Relaxed point defects in K2SrCu2Ge2Se6 (C2)

Each is one defect in a periodic cell, named by the atoms that it adds and removes. Nearby atoms may have rearranged, and its site needn't be the most stable one. Unless it was free, the lattice is the bulk crystal's, which may come from another functional.

K in place of one Cu atom (Cu7Ge8K9Se24Sr4, charge -2), relaxed in r2SCAN+rVV10:
52
Lattice="-5.8333 -6.0211 8.637 -5.8333 6.0211 8.637 -8.0639 -6.0211 -8.5671" pbc="T T T"
Ge -7.97 -6.043 -7.282
K -9.168 -3.949 -4.319
Se -8.099 -6.062 -1.892
Se -7.998 -2.077 -1.898
Se -11.513 -8.083 -1.816
Se -11.39 -4.116 -1.83
Cu -6.822 -4.102 -1.352
Ge -10.353 -6.143 -1.115
Sr -3.574 -2.187 0.04
Sr -10.35 -1.963 0.107
K -13.921 -4.008 0.75
Ge -10.467 -6.235 1.315
Ge -6.967 -0.055 1.279
Cu -7.126 -4.154 1.592
Se -12.794 -9.981 1.812
Se -9.229 -8.158 1.892
Se -5.977 -2.115 1.919
Se -9.47 -4.202 2.011
Se -2.2 -0.071 1.963
Se -9.21 0.028 2.08
Se -12.635 -6.384 2.189
Se -12.528 -1.697 2.375
K -8.279 -2.275 4.251
K -8.107 2.102 4.29
K -11.432 -8.342 4.426
K -11.711 -4.082 4.43
K -15.136 -2.174 4.397
K -4.87 -3.812 4.481
Se -6.67 -0.217 5.886
Cu -5.634 1.741 6.425
Se -10.536 -6.103 6.696
Se -17.448 -6.041 6.698
Se -10.315 -2.069 6.667
Se -10.359 1.702 6.683
Se -7.082 -4.335 6.758
Se -6.85 3.804 6.779
Se -13.922 -4.109 6.851
Cu -16.233 -4.09 7.324
Cu -9.37 -4.12 7.299
Ge -12.781 -6.093 7.478
Ge -8.922 -0.172 7.508
Sr -6.156 -1.927 8.473
Sr -12.479 -1.899 8.781
Ge -9.841 -0.065 9.969
Cu -16.31 -4.084 10.056
Cu -9.185 -4.069 10.08
Se -11.504 -4.224 10.615
Se -8.312 -1.969 10.689
Se -8.551 1.804 10.826
Se -12.034 -0.054 11.257
K -10.43 -2.103 13.002
Ge -11.616 -0.166 16.11

K in place of one Cu atom (Cu7Ge8K9Se24Sr4, charge -1, atomic moments summing to 0.7 μB), relaxed in r2SCAN+rVV10:
52
Lattice="-5.8333 -6.0211 8.637 -5.8333 6.0211 8.637 -8.0639 -6.0211 -8.5671" pbc="T T T"
Ge -7.952 -6.059 -7.271
K -9.154 -3.971 -4.29
Se -11.538 -8.076 -1.876
Se -8.13 -6.075 -1.896
Se -11.438 -4.126 -1.861
Se -8.021 -2.069 -1.896
Cu -6.916 -4.101 -1.335
Ge -10.383 -6.144 -1.131
Sr -3.568 -2.131 0.061
Sr -10.351 -1.983 0.11
K -13.862 -3.988 0.733
Ge -10.455 -6.221 1.309
Ge -6.951 -0.055 1.286
Cu -7.086 -4.107 1.524
Se -12.731 -10.034 1.878
Se -9.221 -8.13 1.947
Se -9.405 -4.214 2.014
Se -5.945 -2.084 1.976
Se -2.183 -0.051 1.979
Se -9.186 0.004 2.092
Se -12.62 -6.358 2.185
Se -12.506 -1.706 2.38
K -8.25 -2.252 4.288
K -8.15 2.076 4.318
K -11.46 -8.299 4.427
K -11.711 -4.098 4.404
K -4.854 -3.919 4.44
K -15.093 -2.149 4.401
Se -6.827 -0.166 6.209
Cu -5.688 1.809 6.455
Se -17.463 -6.061 6.701
Se -10.545 -6.091 6.698
Se -10.373 -2.09 6.674
Se -10.455 1.759 6.716
Se -7.08 -4.324 6.754
Se -13.993 -4.178 6.794
Se -6.898 3.856 6.755
Cu -16.296 -4.086 7.331
Cu -9.369 -4.121 7.306
Ge -9.123 -0.137 7.448
Ge -12.789 -6.102 7.481
Sr -6.018 -2.04 8.542
Sr -12.625 -2.067 8.696
Ge -9.592 -0.055 9.948
Cu -16.248 -4.085 10.093
Cu -9.186 -4.063 10.078
Se -11.5 -4.222 10.644
Se -8.245 -1.98 10.676
Se -8.456 1.846 10.822
Se -11.868 -0.062 10.913
K -10.458 -2.062 12.959
Ge -11.619 -0.157 16.117

K in place of one Ge atom (Cu8Ge7K9Se24Sr4, charge -1), relaxed in r2SCAN+rVV10:
52
Lattice="-5.8333 -6.0211 8.637 -5.8333 6.0211 8.637 -8.0639 -6.0211 -8.5671" pbc="T T T"
K -9.406 -4.082 -4.474
Se -8.179 -6.094 -2.065
Se -11.539 -8.07 -1.95
Se -11.649 -4.197 -1.953
Se -8.16 -2.084 -1.956
Cu -7.007 -4.089 -1.542
Ge -10.444 -6.095 -1.258
Sr -3.523 -2.101 -0.129
Ge -0.079 -0.064 -0.035
Sr -10.495 -2.116 0.121
Ge -10.441 -6.121 1.197
Ge -6.943 -0.084 1.24
Cu -13.935 -4.056 1.393
Cu -6.969 -4.059 1.454
Se -2.144 0.019 1.486
Se -12.839 -10.322 1.793
Se -12.997 -1.957 1.786
Se -9.363 -8.112 1.929
Se -12.727 -6.055 1.88
Se -9.262 -4.228 2.024
Se -5.824 -2.066 1.964
Se -9.164 -0.01 2.111
K -15.331 -2.016 4.103
K -11.792 -8.146 4.168
K -11.781 -4.025 4.199
K -11.683 -0.172 4.152
K -7.968 -2.331 4.444
K -7.97 2.27 4.417
K -4.716 -4.18 4.48
Se -10.64 -6.073 6.53
Se -10.533 1.808 6.532
Se -14.057 -4.212 6.634
Se -10.439 -2.108 6.6
Se -7.073 -0.05 6.594
Se -7.011 -4.386 6.907
Se -6.782 4.041 7.007
Se -17.676 -5.968 7.216
Cu -9.319 -4.171 7.158
Ge -9.329 -0.108 7.336
Cu -5.889 1.91 7.274
Ge -12.858 -6.124 7.395
Cu -16.317 -4.087 7.351
Sr -12.826 -2.153 8.594
Sr -5.898 -2.175 8.578
Ge -9.398 -0.077 9.793
Cu -9.295 -4.1 9.88
Cu -16.357 -4.126 10.09
Se -8.311 -2.03 10.549
Se -8.199 1.81 10.529
Se -11.57 -4.181 10.579
Se -11.648 -0.051 10.57
K -10.462 -1.898 13.162

K in place of one Ge atom (Cu8Ge7K9Se24Sr4, charge -3), loosely relaxed in r2SCAN+rVV10:
52
Lattice="-5.8333 -6.0211 8.637 -5.8333 6.0211 8.637 -8.0639 -6.0211 -8.5671" pbc="T T T"
K -9.667 -7.861 -4.545
K -9.561 -3.815 -4.241
Se -8.268 -6.064 -2.069
Se -11.6 -8.121 -1.895
Se -11.697 -4.161 -1.783
Se -8.164 -2.132 -1.774
Cu -6.976 -4.143 -1.442
Ge -10.538 -6.137 -1.186
Sr -3.272 -1.766 0.027
Sr -10.835 -1.704 0.171
Ge -10.425 -6.09 1.263
Ge -6.881 -0.139 1.302
Se -12.112 -10.452 1.375
Cu -7.085 -4.022 1.372
Cu -13.828 -4.29 1.561
Se -1.954 0.377 1.647
Se -12.724 -6.328 1.904
Se -9.405 -4.02 1.851
Se -5.743 -2.125 1.92
Se -13.015 -2.206 2.146
Se -9.034 -7.779 2.236
Se -9.058 -0.026 2.196
K -11.771 -0.118 4.137
K -11.63 -8.221 4.25
K -11.885 -4.177 4.316
K -4.66 -4.06 4.303
K -8.044 -2.312 4.335
K -8.016 1.971 4.442
Se -17.481 -6.1 6.424
Se -7.072 -4.429 6.441
Se -10.687 -6.057 6.617
Se -10.458 -2.1 6.613
Se -10.501 1.851 6.636
Se -6.963 3.853 6.65
Se -7.055 -0.226 6.703
Se -14.26 -4.276 6.892
Cu -9.298 -4.16 7.162
Cu -5.959 1.814 7.22
Ge -9.329 -0.113 7.374
Ge -12.911 -6.129 7.499
Cu -16.654 -4.24 7.787
Sr -6.02 -2.603 8.635
Sr -12.863 -2.122 8.57
Ge -9.404 0.026 9.805
Cu -9.406 -4.055 9.961
Cu -15.733 -3.804 10.194
Se -11.685 0.025 10.489
Se -8.119 1.885 10.456
Se -11.656 -4.142 10.585
Se -8.37 -1.957 10.556
K -10.703 -2.02 12.915
Ge -11.619 -0.175 16.469

K in place of one Ge atom (Cu8Ge7K9Se24Sr4, charge -2, atomic moments summing to 0.7 μB), loosely relaxed in r2SCAN+rVV10:
52
Lattice="-5.8333 -6.0211 8.637 -5.8333 6.0211 8.637 -8.0639 -6.0211 -8.5671" pbc="T T T"
K -9.383 -4.063 -4.469
Se -8.175 -6.084 -2.057
Se -11.666 -4.206 -1.955
Se -11.524 -8.081 -1.938
Se -8.168 -2.095 -1.927
Cu -6.989 -4.088 -1.522
Ge -10.446 -6.093 -1.262
Sr -3.448 -2.055 -0.108
Ge -0.088 -0.068 -0.054
Sr -10.595 -2.067 0.106
Ge -10.439 -6.113 1.187
Ge -6.958 -0.096 1.24
Cu -13.913 -4.094 1.406
Cu -6.97 -4.064 1.443
Se -2.213 0.026 1.609
Se -12.789 -10.249 1.914
Se -9.324 -8.067 1.947
Se -12.726 -6.105 1.852
Se -5.818 -2.073 1.946
Se -12.97 -2.028 1.917
Se -9.271 -4.193 1.966
Se -9.185 -0.007 2.09
K -15.336 -2.022 4.12
K -11.766 -8.116 4.196
K -11.751 -4.07 4.187
K -11.679 -0.158 4.175
K -8.006 -2.319 4.411
K -7.996 2.236 4.422
K -4.734 -4.163 4.469
Se -10.627 -6.072 6.557
Se -13.996 -4.2 6.632
Se -10.478 -2.071 6.59
Se -7.076 -0.102 6.603
Se -10.515 1.834 6.569
Se -7.07 -4.358 6.8
Se -6.799 3.987 6.912
Se -17.599 -5.954 7.069
Cu -9.356 -4.122 7.148
Cu -16.259 -4.085 7.322
Ge -9.329 -0.105 7.344
Cu -5.918 1.871 7.25
Ge -12.851 -6.137 7.4
Sr -5.893 -2.274 8.573
Sr -12.824 -2.142 8.597
Ge -9.39 -0.078 9.797
Cu -9.358 -4.117 9.904
Cu -16.331 -4.076 10.105
Se -8.324 -2.054 10.521
Se -8.182 1.804 10.524
Se -11.631 -4.172 10.591
Se -11.644 -0.051 10.569
K -10.443 -1.901 13.146

K in place of one Se atom (Cu8Ge8K9Se23Sr4, charge +1), relaxed in r2SCAN+rVV10:
52
Lattice="-5.8333 -6.0211 8.637 -5.8333 6.0211 8.637 -8.0639 -6.0211 -8.5671" pbc="T T T"
Ge -7.98 -6.072 -7.402
K -9.218 -3.875 -4.304
Se -8.086 -6.108 -2.027
Se -11.547 -4.268 -2.009
Se -7.948 -2.099 -1.936
Se -11.435 -8.225 -1.649
Cu -6.88 -4.134 -1.416
Ge -10.322 -6.116 -1.196
Sr -10.346 -2.14 -0.079
Sr -3.429 -2.077 0.053
Cu -10.904 -9.113 0.554
Ge -10.312 -6.012 1.242
Cu -13.844 -4.074 1.419
Cu -6.834 -4.029 1.429
Ge -7.288 -0.162 1.487
Se -9.301 -8.043 1.939
Se -12.596 -6.008 1.929
Se -12.534 -10.194 1.959
Se -9.142 -4.089 1.983
Se -12.71 -2.056 1.986
Se -5.761 -2.022 1.974
Se -2.135 -0.021 2.004
K -11.555 -7.98 4.349
K -4.615 -4.033 4.267
K -11.526 -0.135 4.312
K -8.008 2.111 4.263
K -11.506 -4.147 4.361
K -15.12 -2.228 4.358
K -7.881 -2.222 4.353
Se -17.425 -6.186 6.558
Se -13.838 -4.278 6.642
Se -10.278 -2.072 6.623
Se -6.962 -0.019 6.57
Se -10.401 1.852 6.63
Se -6.952 -4.223 6.684
Se -6.873 3.928 6.73
Se -10.489 -6.068 6.78
Cu -16.119 -4.319 7.037
Cu -5.748 1.92 7.219
Cu -9.255 -4.132 7.288
Ge -9.197 -0.071 7.378
Ge -12.735 -6.167 7.652
Sr -12.7 -2.193 8.608
Sr -5.942 -2.059 8.654
Ge -9.296 -0.098 9.82
Cu -9.34 -4.199 10.005
Se -8.288 -2.116 10.55
Se -11.556 -0.038 10.53
Se -11.631 -4.279 10.559
Se -8.064 1.781 10.573
K -10.566 -2.203 12.848
Ge -11.578 -0.112 16.001

K in place of one Se atom (Cu8Ge8K9Se23Sr4, charge +3), relaxed in r2SCAN+rVV10:
52
Lattice="-5.8333 -6.0211 8.637 -5.8333 6.0211 8.637 -8.0639 -6.0211 -8.5671" pbc="T T T"
Ge -8.051 -6.034 -7.344
K -9.261 -3.93 -4.294
Se -11.675 -4.509 -2.197
Se -8.121 -6.127 -2.033
Se -8.092 -2.153 -1.78
Se -11.447 -8.288 -1.581
Cu -6.936 -4.164 -1.394
Ge -10.35 -6.175 -1.198
Sr -10.737 -2.465 -0.141
Sr -3.346 -2.189 0.034
Cu -10.963 -9.131 0.652
Ge -6.494 -0.128 1.145
Ge -10.335 -5.989 1.245
Cu -6.86 -4.063 1.369
Cu -13.882 -4.026 1.44
Se -12.626 -5.957 1.899
Se -12.639 -10.158 2.029
Se -9.366 -8.016 1.998
Se -9.154 -4.054 1.966
Se -2.234 -0.035 1.988
Se -5.732 -2.093 2.066
Se -12.817 -2.005 2.095
K -11.715 -7.995 4.337
K -11.523 -4.127 4.345
K -4.586 -4.099 4.392
K -7.947 -2.28 4.41
K -15.24 -2.193 4.385
K -11.575 -0.12 4.357
K -8.052 2.265 4.377
Se -7.062 -0.023 6.544
Se -17.401 -6.187 6.707
Se -6.978 -4.255 6.694
Se -13.843 -4.241 6.696
Se -10.355 -2.104 6.687
Se -10.47 1.841 6.67
Se -10.465 -6.14 6.769
Se -6.791 3.899 6.81
Cu -16.107 -4.321 7.129
Cu -9.273 -4.15 7.241
Cu -5.776 1.836 7.289
Ge -12.776 -6.198 7.381
Ge -9.267 -0.093 7.402
Sr -5.992 -2.034 8.638
Sr -12.773 -2.094 8.662
Ge -9.333 -0.079 9.847
Cu -9.23 -4.101 10.008
Se -8.279 -2.053 10.621
Se -11.575 -0.022 10.614
Se -8.088 1.763 10.641
Se -11.539 -4.186 10.656
K -10.489 -2.111 12.971
Ge -11.578 -0.098 16.079

K in place of one Se atom (Cu8Ge8K9Se23Sr4, charge -1), relaxed in r2SCAN+rVV10:
52
Lattice="-5.8333 -6.0211 8.637 -5.8333 6.0211 8.637 -8.0639 -6.0211 -8.5671" pbc="T T T"
K -9.336 -3.922 -4.359
Se -8.209 -6.165 -2.111
Se -11.615 -8.152 -1.857
Se -8.133 -2.159 -1.879
Se -11.73 -4.294 -1.697
Cu -6.985 -4.201 -1.478
Ge -10.415 -6.21 -1.177
Sr -3.367 -2.084 -0.018
Sr -10.541 -2.032 0.067
Sr -13.973 -8.13 0.203
Cu -12.938 -4.541 0.323
Ge -10.284 -6.226 1.277
Ge -6.907 -0.178 1.259
Cu -7.005 -4.123 1.488
Ge -13.837 -0.692 1.544
Se -12.727 -10.163 2.019
Se -12.516 -6.136 2.024
Se -9.316 -4.16 1.992
Se -5.782 -2.161 1.952
Se -2.287 -0.029 2.026
Se -9.188 -0.081 2.058
K -11.552 -8.15 4.318
K -11.745 -4.077 4.33
K -15.432 -2.354 4.255
K -11.663 -0.134 4.263
K -8.028 1.96 4.321
K -4.967 -4.233 4.4
K -7.967 -2.193 4.418
Se -7.156 4.252 6.287
Se -10.389 -2.057 6.58
Se -10.508 1.828 6.636
Se -17.617 -6.113 6.734
Se -10.606 -6.098 6.655
Se -14.083 -4.301 6.719
Se -7.116 -0.008 6.716
Se -7.084 -4.176 6.907
Cu -16.384 -4.176 7.327
Cu -9.414 -4.13 7.261
Ge -12.844 -6.193 7.449
Cu -6.664 2.239 7.394
Ge -9.344 -0.073 7.609
Sr -12.717 -2.171 8.563
Se -6.633 2.754 9.796
Cu -9.234 -4.048 10.024
Ge -9.365 0.277 10.113
Cu -16.279 -4.087 10.175
Se -11.56 -4.254 10.548
Se -14.984 -2.14 10.632
Se -8.329 -1.932 10.602
Se -11.757 -0.138 10.579
K -10.523 -2.207 12.951
Ge -11.79 -0.165 16.265

K in place of one Se atom (Cu8Ge8K9Se23Sr4, charge +2, atomic moments summing to 0.6 μB), relaxed in r2SCAN+rVV10:
52
Lattice="-5.8333 -6.0211 8.637 -5.8333 6.0211 8.637 -8.0639 -6.0211 -8.5671" pbc="T T T"
Ge -8.023 -6.053 -7.361
K -9.235 -3.91 -4.276
Se -11.64 -4.451 -2.148
Se -8.1 -6.13 -2.02
Se -8.036 -2.126 -1.823
Se -11.443 -8.284 -1.594
Cu -6.915 -4.147 -1.396
Ge -10.336 -6.171 -1.198
Sr -10.595 -2.377 -0.141
Sr -3.442 -2.098 0.041
Cu -10.956 -9.135 0.631
Ge -10.33 -6.002 1.242
Cu -13.875 -4.028 1.423
Cu -6.84 -4.027 1.425
Ge -6.997 -0.126 1.422
Se -12.626 -5.967 1.886
Se -12.615 -10.171 2.015
Se -9.359 -8.029 1.991
Se -9.152 -4.074 1.977
Se -2.19 -0.028 2.016
Se -5.742 -2.058 2.067
Se -12.767 -2.022 2.058
K -11.7 -7.971 4.347
K -4.61 -4.075 4.345
K -11.543 -0.127 4.34
K -8.023 2.194 4.324
K -11.534 -4.137 4.352
K -7.936 -2.265 4.388
K -15.189 -2.229 4.387
Se -17.424 -6.196 6.648
Se -7.034 -0.037 6.552
Se -10.496 -6.106 6.747
Se -13.843 -4.28 6.684
Se -6.983 -4.26 6.695
Se -10.331 -2.096 6.674
Se -10.443 1.846 6.651
Se -6.836 3.884 6.815
Cu -16.111 -4.338 7.11
Cu -9.282 -4.156 7.272
Cu -5.77 1.842 7.281
Ge -9.248 -0.084 7.393
Ge -12.748 -6.187 7.574
Sr -5.985 -2.053 8.64
Sr -12.756 -2.166 8.652
Ge -9.321 -0.076 9.835
Cu -9.229 -4.12 10.013
Se -11.531 -4.226 10.606
Se -8.273 -2.054 10.624
Se -11.571 -0.027 10.57
Se -8.094 1.797 10.591
K -10.547 -2.151 12.925
Ge -11.589 -0.121 16.055

Sr in place of one Cu atom (Cu7Ge8K8Se24Sr5, charge +1), loosely relaxed in r2SCAN+rVV10:
52
Lattice="-5.8333 -6.0211 8.637 -5.8333 6.0211 8.637 -8.0639 -6.0211 -8.5671" pbc="T T T"
Ge -7.995 -6.069 -7.288
K -9.232 -3.944 -4.244
Se -11.551 -8.076 -1.903
Se -8.15 -6.069 -1.938
Se -7.985 -2.072 -1.907
Se -11.532 -4.152 -1.801
Cu -6.955 -4.117 -1.311
Ge -10.381 -6.166 -1.14
Sr -10.268 -1.985 0.096
Sr -3.624 -2.007 0.057
Sr -13.882 -4.113 0.639
Ge -10.393 -6.197 1.3
Ge -6.956 -0.045 1.297
Cu -7.014 -4.062 1.45
Se -9.227 -8.117 2.002
Se -9.311 -4.217 2.019
Se -5.921 -2.044 2.04
Se -2.203 -0.019 2.002
Se -12.682 -10.167 2.073
Se -12.605 -6.298 2.134
Se -9.188 0.005 2.103
Se -12.621 -1.892 2.186
K -11.488 -8.212 4.428
K -11.647 -4.045 4.39
K -4.775 -3.989 4.374
K -8.187 -2.186 4.355
K -15.084 -2.123 4.401
K -8.2 2.037 4.354
Cu -5.759 1.791 6.397
Se -17.453 -6.073 6.715
Se -10.54 -6.012 6.687
Se -7.069 -4.339 6.67
Se -14.018 -4.229 6.711
Se -10.376 -2.069 6.723
Se -7.033 -0.136 6.702
Se -10.491 1.827 6.731
Se -6.909 3.838 6.82
Cu -16.302 -4.082 7.317
Cu -9.323 -4.086 7.355
Ge -12.78 -6.093 7.479
Ge -9.333 -0.078 7.463
Sr -5.859 -2.286 8.628
Sr -12.756 -2.168 8.641
Ge -9.416 -0.055 9.902
Cu -16.235 -4.075 10.112
Cu -9.241 -4.055 10.104
Se -8.208 -1.98 10.62
Se -11.679 -0.042 10.611
Se -11.544 -4.197 10.689
Se -8.351 1.888 10.714
K -10.492 -2.009 12.92
Ge -11.609 -0.135 16.101

Sr in place of one Cu atom (Cu7Ge8K8Se24Sr5, charge -1), relaxed in r2SCAN+rVV10:
52
Lattice="-5.8333 -6.0211 8.637 -5.8333 6.0211 8.637 -8.0639 -6.0211 -8.5671" pbc="T T T"
Ge -8.043 -6.069 -7.328
K -9.197 -3.937 -4.297
Se -8.096 -6.05 -1.903
Se -7.985 -2.044 -1.911
Se -11.516 -8.079 -1.803
Se -11.401 -4.106 -1.756
Cu -6.849 -4.08 -1.351
Ge -10.338 -6.153 -1.112
Sr -3.635 -2.123 0.015
Sr -10.279 -1.941 0.119
Sr -14.027 -4.194 0.602
Ge -10.441 -6.233 1.308
Ge -6.96 -0.045 1.304
Cu -7.13 -4.14 1.593
Se -12.764 -10.098 1.892
Se -9.242 -8.155 1.934
Se -5.975 -2.108 1.942
Se -9.469 -4.206 2.029
Se -2.249 -0.034 1.952
Se -12.665 -6.364 2.108
Se -12.693 -1.916 2.149
Se -9.197 0.027 2.129
K -8.266 -2.284 4.269
K -8.133 2.097 4.33
K -11.459 -8.284 4.422
K -15.139 -2.128 4.409
K -11.707 -4.014 4.458
K -4.785 -3.811 4.453
Se -6.654 -0.256 5.953
Cu -5.591 1.704 6.322
Se -7.096 -4.406 6.637
Se -17.426 -6.042 6.721
Se -10.543 -6.045 6.691
Se -10.254 -2.032 6.735
Se -10.384 1.736 6.687
Se -6.823 3.746 6.837
Se -13.93 -4.087 6.87
Cu -16.235 -4.079 7.349
Cu -9.338 -4.095 7.335
Ge -12.779 -6.063 7.495
Ge -8.904 -0.098 7.526
Sr -6.155 -2.139 8.468
Sr -12.5 -1.897 8.791
Ge -9.796 -0.04 9.962
Cu -16.286 -4.098 10.081
Cu -9.225 -4.016 10.114
Se -11.534 -4.197 10.665
Se -8.285 -1.937 10.695
Se -8.451 1.865 10.777
Se -11.985 -0.023 11.236
K -10.413 -2.062 13.003
Ge -11.607 -0.165 16.075

Sr in place of one Cu atom (Cu7Ge8K8Se24Sr5, charge -3), relaxed in r2SCAN+rVV10:
52
Lattice="-5.8333 -6.0211 8.637 -5.8333 6.0211 8.637 -8.0639 -6.0211 -8.5671" pbc="T T T"
Ge -8.409 -6.254 -7.284
K -9.218 -3.657 -4.237
Se -7.802 -5.993 -2.503
Se -11.418 -8.042 -1.951
Se -11.492 -4.154 -1.873
Se -7.916 -2.131 -1.71
Cu -6.757 -4.185 -1.427
Ge -10.035 -6.107 -1.171
Sr -10.528 -1.823 -0.02
Sr -13.629 -8.319 0.176
Sr -3.218 -1.74 0.201
Sr -13.609 -4.41 0.679
Ge -10.892 -6.179 1.295
Ge -6.973 -0.019 1.28
Cu -7.092 -4.024 1.378
Se -9.414 -4.184 1.886
Se -5.877 -2.019 1.944
Se -9.487 -8.068 1.996
Se -12.813 -10.401 2.117
Se -9.218 -0.028 2.077
Se -12.72 -2.036 2.181
Se -2.604 0.028 2.676
Se -13.058 -6.39 2.809
K -4.683 -3.838 4.312
K -8.154 -2.302 4.321
K -8.201 2.075 4.292
K -11.54 -4.048 4.405
K -15.018 -2.248 4.38
K -11.521 -8.422 4.502
Se -17.068 -6.063 6.093
Cu -5.757 1.806 6.401
Se -6.83 3.878 6.627
Se -10.441 -6.047 6.729
Se -6.843 -4.325 6.728
Se -6.925 -0.213 6.708
Se -13.83 -4.149 6.764
Se -10.348 -2.088 6.785
Se -10.238 1.958 6.89
Cu -16.193 -4.09 7.036
Cu -9.145 -4.102 7.301
Ge -9.233 -0.097 7.446
Ge -12.708 -6.094 7.494
Sr -13.017 -1.802 8.562
Ge -9.352 -0.075 9.863
Cu -16.367 -4.117 10.14
Cu -9.424 -4.148 10.246
Se -8.252 -2.104 10.44
Se -11.772 -4.001 10.525
Se -11.628 0.046 10.595
Se -8.24 1.868 10.6
K -10.473 -2.088 12.819
Ge -11.181 -0.216 16.049

Sr in place of one Cu atom (Cu7Ge8K8Se24Sr5, charge -2, atomic moments summing to 0.7 μB), loosely relaxed in r2SCAN+rVV10:
52
Lattice="-5.8333 -6.0211 8.637 -5.8333 6.0211 8.637 -8.0639 -6.0211 -8.5671" pbc="T T T"
Ge -7.985 -6.055 -7.378
K -9.199 -3.791 -4.297
Se -7.814 -6.067 -2.541
Se -11.41 -8.003 -1.971
Se -11.444 -4.191 -1.94
Se -7.888 -2.14 -1.814
Cu -6.787 -4.218 -1.527
Ge -9.984 -6.117 -1.182
Sr -10.32 -2.045 0.039
Sr -3.47 -1.999 0.058
Sr -13.547 -8.23 0.26
Sr -13.725 -4.345 0.621
Ge -10.887 -6.14 1.298
Ge -6.932 -0.023 1.271
Cu -7.087 -4.066 1.426
Se -9.422 -7.987 2.035
Se -9.399 -4.22 2.001
Se -5.903 -2.043 2.003
Se -9.182 -0.008 2.026
Se -12.674 -1.968 2.082
Se -2.191 -0.017 2.053
Se -12.611 -10.274 2.249
Se -13.057 -6.277 2.793
K -8.145 2.052 4.247
K -15.053 -2.219 4.311
K -8.268 -2.208 4.306
K -11.607 -3.976 4.424
K -4.741 -3.935 4.417
K -11.42 -8.228 4.519
Cu -5.677 1.552 6.323
Se -17.391 -6.018 6.738
Se -10.45 -5.993 6.716
Se -13.938 -4.206 6.75
Se -6.964 -0.341 6.731
Se -10.285 1.848 6.737
Se -6.984 -3.977 6.791
Se -10.463 -2.043 6.767
Se -6.864 3.55 6.809
Cu -16.252 -4.021 7.279
Cu -9.267 -4.013 7.301
Ge -12.716 -6.099 7.475
Ge -9.259 -0.137 7.453
Sr -13.032 -1.877 8.561
Ge -9.39 -0.091 9.878
Cu -9.298 -4.129 10.063
Cu -16.216 -4.035 10.128
Se -11.616 -4.072 10.545
Se -8.236 -2.061 10.519
Se -11.66 -0.018 10.616
Se -8.317 1.854 10.665
K -10.433 -2.018 12.98
Ge -11.698 -0.099 15.954

Sr in place of one Ge atom (Cu8Ge7K8Se24Sr5, charge -2), loosely relaxed in r2SCAN+rVV10:
52
Lattice="-5.8333 -6.0211 8.637 -5.8333 6.0211 8.637 -8.0639 -6.0211 -8.5671" pbc="T T T"
Sr -8.541 -6.186 -7.37
K -9.308 -3.979 -4.194
Se -8.182 -6.061 -1.952
Se -11.673 -4.278 -1.881
Se -11.441 -8.204 -1.808
Se -8.056 -2.056 -1.842
Cu -6.996 -4.102 -1.307
Ge -10.422 -6.16 -1.142
Sr -10.704 -1.94 -0.059
Sr -13.868 -8.196 0.091
Sr -3.543 -2.149 0.192
Ge -10.434 -6.073 1.29
Ge -7.106 -0.058 1.259
Cu -6.986 -4.22 1.382
Cu -13.77 -4.07 1.606
Se -9.278 -4.076 1.808
Se -6.082 -2.097 1.923
Se -9.371 0.059 1.94
Se -9.209 -7.919 2.13
Se -12.671 -6.12 2.052
Se -12.73 -10 2.199
Se -12.585 -2.188 2.291
Se -2.968 -0.315 2.674
K -4.569 -3.691 4.164
K -8.245 -2.033 4.295
K -11.62 -8.138 4.435
K -11.395 -4.171 4.359
K -14.964 -2.245 4.446
K -8.218 2.135 4.514
Se -17.077 -6.082 5.93
Se -6.852 -4.155 6.448
Se -13.74 -4.168 6.68
Se -7.04 -0.011 6.694
Se -10.414 -6.147 6.774
Se -10.347 -2.147 6.768
Se -10.525 1.772 6.805
Se -6.818 4.126 6.946
Cu -16.071 -4.206 6.977
Cu -9.127 -4.17 7.121
Cu -5.894 1.998 7.343
Ge -12.708 -6.13 7.481
Ge -9.278 -0.142 7.487
Sr -12.781 -2.019 8.69
Ge -9.283 -0.18 9.927
Cu -16.28 -3.867 10.306
Cu -9.484 -4.29 10.423
Se -8.287 -2.257 10.559
Se -8.022 1.721 10.593
Se -11.854 -4.139 10.676
Se -11.534 -0.042 10.724
K -10.648 -2.266 12.974
Ge -11.022 0.14 15.801

Sr in place of one Ge atom (Cu8Ge7K8Se24Sr5, charge -1, atomic moments summing to 0.7 μB), loosely relaxed in r2SCAN+rVV10:
52
Lattice="-5.8333 -6.0211 8.637 -5.8333 6.0211 8.637 -8.0639 -6.0211 -8.5671" pbc="T T T"
Sr -8.561 -6.141 -7.416
K -9.311 -3.953 -4.178
Se -8.189 -6.058 -1.966
Se -11.669 -4.272 -1.879
Se -11.451 -8.199 -1.813
Se -8.036 -2.058 -1.836
Cu -6.997 -4.112 -1.305
Ge -10.423 -6.159 -1.154
Sr -10.656 -1.95 -0.065
Sr -13.874 -8.159 0.086
Sr -3.562 -2.21 0.165
Ge -10.429 -6.072 1.277
Ge -7.094 -0.039 1.252
Cu -6.966 -4.187 1.393
Cu -13.785 -4.051 1.585
Se -9.265 -4.086 1.829
Se -6.066 -2.065 1.949
Se -9.352 0.052 1.958
Se -9.218 -7.932 2.116
Se -12.67 -6.094 2.068
Se -12.719 -9.984 2.211
Se -12.589 -2.183 2.252
Se -2.982 -0.329 2.632
K -4.579 -3.711 4.177
K -8.238 -2.035 4.311
K -11.387 -4.15 4.379
K -14.962 -2.243 4.445
K -11.598 -8.117 4.452
K -8.214 2.131 4.508
Se -17.08 -6.086 5.963
Se -6.857 -4.165 6.506
Se -13.746 -4.166 6.68
Se -7.04 -0.008 6.693
Se -10.407 -6.147 6.796
Se -10.336 -2.164 6.778
Se -10.535 1.747 6.777
Cu -16.077 -4.193 6.982
Se -6.816 4.113 6.957
Cu -9.131 -4.179 7.174
Cu -5.887 1.99 7.339
Ge -12.704 -6.123 7.477
Ge -9.281 -0.148 7.472
Sr -12.783 -2.005 8.67
Ge -9.3 -0.194 9.908
Cu -16.289 -3.888 10.313
Cu -9.493 -4.314 10.414
Se -8.305 -2.267 10.548
Se -8.025 1.683 10.615
Se -11.854 -4.116 10.673
Se -11.537 -0.037 10.722
K -10.644 -2.264 12.969
Ge -11.053 0.102 15.765
